Relaxed point defects in Cu2HgSiTe2S2 (C2)

Each is one defect in a periodic cell, named by the atoms that it adds and removes. Nearby atoms may have rearranged, and its site needn't be the most stable one. Unless it was free, the lattice is the bulk crystal's, which may come from another functional.

One interstitial Al atom (AlCu12Hg6S12Si6Te12, charge +3), loosely relaxed in r2SCAN:
49
Lattice="3.6 -8.7241 5.2199 3.6 8.7241 5.2199 -5.1102 0 10.4183" pbc="T T T"
S 0.558 1.401 2.022
Cu 1.368 -2.963 3.599
Cu 1.242 2.87 3.619
Te -0.27 -1.12 4.376
Hg 3.582 -5.753 5.214
Hg 3.589 -0.008 5.214
Hg 3.587 5.871 5.21
Te 1.449 -4.127 5.92
Te 1.483 1.678 5.904
Cu -0.299 0.002 6.764
S 4.053 -1.555 7.311
S -2.062 1.377 7.319
S 4.178 4.287 7.28
Si 2.429 3.154 7.684
Si 2.345 -8.383 7.756
Si 2.286 -2.681 7.829
S 0.467 -1.567 8.24
S 0.659 4.274 8.418
Cu -1.259 -2.945 8.808
Cu 5.041 -0.207 8.848
Cu -1.242 2.892 8.873
Te 3.124 -4.132 9.737
Te -3.004 -1.235 9.656
Te 3.054 1.622 9.677
Hg 1.03 -5.813 10.428
Hg 1.053 -0.414 10.424
Al 1.038 3.202 10.433
Hg 1.015 6.649 10.388
Te -1.066 -4.135 11.124
Te 5.073 -1.243 11.2
Te -0.976 1.618 11.176
Cu -2.972 -0.199 12.005
Cu 3.304 2.893 11.986
Cu 3.32 -2.946 12.051
S 1.406 4.281 12.443
S 1.595 -1.564 12.621
Si -0.225 -2.68 13.028
Si -0.28 -8.388 13.094
Si -0.363 3.155 13.166
S -1.992 -1.552 13.543
S 4.123 1.376 13.536
S -2.121 4.273 13.581
Cu 2.359 0.006 14.099
Te 0.611 -4.132 14.939
Te 0.583 1.685 14.956
Te 2.329 -1.136 16.484
Cu 0.808 2.872 17.247
Cu 0.682 -2.981 17.263
S 1.504 1.393 18.83

One interstitial Al atom (AlCu12Hg6S12Si6Te12, charge +1), loosely relaxed in r2SCAN:
49
Lattice="3.6 -8.7241 5.2199 3.6 8.7241 5.2199 -5.1102 0 10.4183" pbc="T T T"
S 0.559 1.151 2.48
Cu 1.371 -2.936 3.651
Cu 1.328 2.921 3.703
Te -0.484 -1.395 4.623
Al 3.597 -8.006 5.214
Te 1.457 -4.032 6.028
Te 1.523 1.65 5.977
Cu -0.26 -0.043 6.809
S -2.029 1.357 7.263
S 4.098 -1.545 7.357
S 4.143 4.254 7.384
Si 2.35 3.12 7.846
Si 2.279 -2.586 7.874
Si 2.299 -8.541 8.101
S 0.542 4.226 8.279
S 0.48 -1.498 8.414
Cu -1.295 2.926 8.78
Cu -1.185 -2.999 8.864
Cu 4.912 -0.046 8.896
Te 3.161 -4.109 9.703
Te -3.154 -1.187 9.659
Te 3.21 1.711 9.772
Hg 1.049 -5.765 10.43
Hg 1.044 0.097 10.425
Hg 1.057 5.602 10.438
Te -1.119 1.711 11.09
Te -1.066 -4.11 11.163
Te 5.255 -1.194 11.214
Cu 3.27 -3 12.003
Cu -2.827 -0.04 11.98
Cu 3.39 2.897 12.09
S 1.612 -1.487 12.446
S 1.561 4.214 12.588
Si -0.205 -8.541 12.764
Si -0.185 -2.574 12.984
Si -0.254 3.117 13.016
S -2.01 -1.543 13.509
S -2.05 4.248 13.482
S 4.116 1.343 13.618
Cu 2.344 -0.051 14.071
Te 0.64 -4.008 14.835
Te 0.57 1.655 14.891
Hg -1.501 -5.586 15.614
Hg -1.507 -0.039 15.64
Hg -1.499 5.549 15.637
Te 2.593 -1.412 16.25
Cu 0.72 -2.936 17.222
Cu 0.764 2.926 17.17
S 1.512 1.127 18.356

One interstitial Al atom (AlCu12Hg6S12Si6Te12, charge -1), loosely relaxed in r2SCAN:
49
Lattice="3.6 -8.7241 5.2199 3.6 8.7241 5.2199 -5.1102 0 10.4183" pbc="T T T"
S 0.503 1.233 2.623
Cu 1.41 3.564 3.629
Cu 1.442 -2.947 3.743
Te -0.487 -1.4 4.583
Hg 3.593 0.029 5.209
Te 1.565 1.85 5.837
Te 1.664 -4.121 6.086
Al 4.045 -5.394 6.626
Cu -0.203 0.106 6.671
S -2.06 1.394 7.192
S 4.067 -1.547 7.328
S 4.179 4.307 7.411
Si 2.34 3.211 7.812
Si 2.219 -2.498 7.907
Si 2.294 -8.587 7.973
S 0.471 -1.339 8.334
S 0.499 4.255 8.275
Cu -1.388 2.96 8.741
Cu -1.283 -2.773 8.814
Cu 4.84 -0.019 8.843
Te -2.966 -0.978 9.651
Te 3.17 1.749 9.705
Te 3.003 -3.961 9.851
Hg 0.947 -5.795 10.378
Hg 0.911 0.282 10.448
Hg 1.046 5.631 10.439
Te -1.077 -4.007 11.064
Te 5.162 -1.181 11.158
Te -1.193 1.926 11.175
Cu 3.478 2.879 12.042
Cu 3.36 -2.791 12.087
Cu -2.844 0.12 12.077
S 1.553 -1.366 12.39
S 1.722 4.272 12.568
Si -0.192 -2.506 12.925
Si -0.134 3.293 13.067
S -2.027 -1.481 13.483
S 4.116 1.293 13.587
S -1.664 4.583 13.743
Cu 2.37 -0.106 14.105
Te 0.525 -3.977 14.735
Te 0.611 1.673 14.826
Hg -1.565 -6.604 14.997
Hg -1.249 6.025 15.903
Te 2.502 -1.513 16.249
Cu 0.765 3.011 17.046
Cu 0.279 -3.436 17.398
Si 3.383 0.132 17.938
S 1.411 1.046 18.064

One interstitial Al atom (AlCu12Hg6S12Si6Te12, atomic moments summing to 0.6 μB), loosely relaxed in r2SCAN:
49
Lattice="3.6 -8.7241 5.2199 3.6 8.7241 5.2199 -5.1102 0 10.4183" pbc="T T T"
S 0.582 1.292 2.593
Cu 1.419 -2.952 3.765
Cu 1.341 3.211 3.772
Te -0.459 -1.352 4.6
Te 1.556 1.757 5.984
Te 1.666 -4.115 6.114
Al 4.058 -5.278 6.606
Cu -0.239 0.043 6.759
S -2.077 1.347 7.239
S 4.077 -1.536 7.357
S 4.164 4.314 7.418
Si 2.243 -2.504 7.938
Si 2.357 3.208 7.875
Si 2.328 -8.506 8.009
S 0.512 4.256 8.298
S 0.471 -1.398 8.398
Cu -1.312 2.901 8.755
Cu -1.304 -2.809 8.865
Cu 4.84 -0.039 8.899
Te -3.031 -1.06 9.686
Te 3.063 -4.003 9.841
Te 3.203 1.763 9.77
Hg 0.989 0.218 10.45
Hg 1.064 5.659 10.438
Hg 0.984 -5.773 10.457
Te -1.068 -4.026 11.125
Te -1.141 1.843 11.148
Te 5.178 -1.154 11.222
Cu 3.378 -2.797 12.094
Cu -2.807 0.082 12.064
Cu 3.459 2.901 12.107
S 1.565 -1.395 12.439
S 1.669 4.278 12.59
Si -0.205 -2.503 12.972
Si -0.172 3.238 13.045
S -2.033 -1.489 13.531
S 4.13 1.325 13.651
S -1.865 4.406 13.681
Cu 2.355 -0.08 14.131
Te 0.577 -4.025 14.743
Te 0.606 1.698 14.858
Hg -1.542 -6.587 15.027
Hg -1.493 0.031 15.639
Hg -1.373 5.916 15.808
Te 2.513 -1.511 16.281
Cu 0.761 3.005 17.103
Cu 0.466 -3.256 17.241
Si 3.354 0.119 18.004
S 1.395 1.04 18.121

One interstitial Al atom (AlCu12Hg6S12Si6Te12, charge +2, atomic moments summing to 0.6 μB), relaxed in r2SCAN:
49
Lattice="3.6 -8.7241 5.2199 3.6 8.7241 5.2199 -5.1102 0 10.4183" pbc="T T T"
S 0.509 1.211 2.341
Cu 1.35 -2.937 3.667
Cu 1.324 2.882 3.684
Te -0.467 -1.337 4.605
Al 3.6 -8.064 5.22
Te 1.424 -4.06 6.025
Te 1.518 1.649 5.963
Cu -0.248 -0.043 6.828
S 4.105 -1.55 7.34
S -2.008 1.362 7.26
S 4.151 4.248 7.388
Si 2.348 3.127 7.836
Si 2.293 -2.597 7.879
Si 2.26 -8.534 8.061
S 0.553 4.241 8.298
S 0.485 -1.522 8.403
Cu -1.255 2.894 8.788
Cu -1.173 -3.028 8.86
Cu 4.889 -0.029 8.868
Te 3.17 -4.126 9.699
Te -3.147 -1.195 9.677
Te 3.187 1.699 9.76
Hg 1.048 -5.751 10.427
Hg 1.044 0.061 10.426
Hg 1.053 5.66 10.433
Te -1.095 1.699 11.102
Te -1.076 -4.129 11.163
Te 5.25 -1.201 11.192
Cu 3.261 -3.026 12.005
Cu -2.798 -0.026 12.006
Cu 3.349 2.879 12.08
S 1.606 -1.513 12.458
S 1.544 4.235 12.566
Si -0.164 -8.534 12.802
Si -0.2 -2.591 12.979
Si -0.253 3.124 13.026
S -2.016 -1.552 13.525
S -2.059 4.241 13.48
S 4.098 1.353 13.613
Cu 2.334 -0.046 14.047
Te 0.677 -4.043 14.839
Te 0.575 1.654 14.906
Hg -1.504 -5.483 15.625
Hg -1.509 -0.027 15.638
Hg -1.498 5.518 15.636
Te 2.566 -1.348 16.266
Cu 0.737 -2.939 17.21
Cu 0.766 2.886 17.188
S 1.575 1.199 18.514
